Relaxed structures from a DFT study of these cases:
- bulk polar (Pca21) Hf0.5Zr0.5O2; ordered alloy, stress-free
- bulk fcc Al; stress-free
- a shorted capacitor of polar (Pca21) Hf0.5Zr0.5O2 (111) between Al(111) electrodes; 6 cation planes thick, ordered alloy, fcc Al strained to fit the film, abrupt single-domain model

They can include metastable forms, forms that only their symmetry keeps from distorting, and reference structures, such as a clean host or a free molecule. Many lattices were held, and may come from another functional. Learned potentials proposed many of the starting structures, and made any amorphous part.

A periodic stack of film and electrode (35 Al, 12 Hf, 48 O and 12 Zr atoms), relaxed in r2SCAN+rVV10 with its third lattice vector free:
107
Lattice="-3.4862 6.227 0 -7.2698 0 0 2.0266 0.048 30.3295" pbc="T T T"
Hf -8.945 3.272 0.118
O -3.413 2.018 0.464
O -7.018 3.049 0.922
O -9.066 5.322 0.855
O -0.63 0.421 1.628
O -4.608 3.716 1.924
O -3.37 0.008 2.057
O -1.88 3.222 2.249
O -5.492 1.176 2.719
Hf -3.546 2.031 2.716
Zr -7.29 2.112 2.831
Zr -8.69 5.278 2.942
Hf -5.177 5.359 3.01
O -6.944 4.123 3.462
O -1.75 1.207 3.751
O -3.246 5.12 3.828
O -4.101 2.522 4.603
O -8.102 5.844 4.918
O -6.841 2.126 5.021
O -5.366 5.335 5.15
O -1.707 3.301 5.631
Hf -7.026 4.15 5.676
Zr -3.518 4.223 5.778
Zr -1.421 1.173 5.867
Hf -5.175 1.257 5.977
O -3.18 6.236 6.403
O -5.239 3.344 6.711
O -3.229 1.014 6.789
O -7.594 4.639 7.565
O -0.825 1.747 7.852
O -3.052 4.24 7.958
O -5.367 1.226 8.106
Hf 0.233 0.04 8.62
O -5.193 5.425 8.561
Zr -3.519 0.111 8.735
Zr -4.908 3.303 8.822
Hf -1.391 3.376 8.92
O -3.177 2.126 9.357
O -6.715 3.133 9.746
O -8.74 5.463 9.668
O -0.347 0.537 10.511
O -4.281 3.905 10.764
O -3.049 0.104 10.905
O -1.574 3.349 11.063
O -5.191 1.311 11.534
Hf -3.251 2.16 11.547
Zr -7.034 2.202 11.67
Zr -8.384 5.404 11.769
Hf -4.858 5.481 11.911
O -6.62 4.22 12.328
O -1.522 1.354 12.639
O -2.906 5.335 12.727
O -3.912 2.817 13.344
O -7.661 6.02 13.691
O -6.617 2.196 13.811
O -5.032 5.488 14.079
O -1.379 3.529 14.481
Hf -6.74 4.251 14.479
Hf -4.874 1.391 14.658
Zr -3.257 4.299 14.704
Zr -1.085 1.283 14.753
O 0.763 0.145 15.317
O -2.982 1.631 15.497
O -5.1 3.401 15.533
Al -6.03 0.38 17.166
Al -3.301 1.341 17.301
Al -5.347 3.125 17.351
Al -7.393 4.946 17.502
Al -0.637 2.275 17.651
Al -2.726 4.028 17.743
Al -4.806 5.821 17.729
Al -4.398 0.164 19.839
Al -6.417 1.931 19.899
Al -3.839 2.816 19.914
Al -5.858 4.59 19.929
Al -1.8 1.071 19.964
Al -1.186 3.729 19.974
Al -3.225 5.52 19.974
Al -0.242 0.793 22.3
Al -4.875 1.67 22.297
Al -2.261 2.571 22.315
Al -6.905 3.443 22.289
Al -4.288 4.337 22.306
Al -1.669 5.245 22.313
Al -6.345 6.104 22.261
Al 1.331 0.518 24.615
Al -3.304 1.41 24.615
Al -4.804 5.833 24.639
Al -0.693 2.277 24.715
Al -5.376 3.177 24.702
Al -2.712 4.059 24.652
Al -7.384 4.931 24.65
Al -4.409 0.227 26.849
Al -3.252 5.583 26.876
Al -1.779 1.145 27.019
Al -3.807 2.915 26.971
Al -5.879 4.667 27.296
Al -6.44 1.929 27.474
Al -1.293 3.854 27.535
O -5.884 4.586 29.103
O 0.935 1.709 29.299
O -1.309 4.219 29.403
O -3.622 1.236 29.769
O -3.488 5.359 30.061
Hf -1.545 6.263 30.079
Zr -5.354 6.267 30.248
Zr -3.165 3.222 30.279
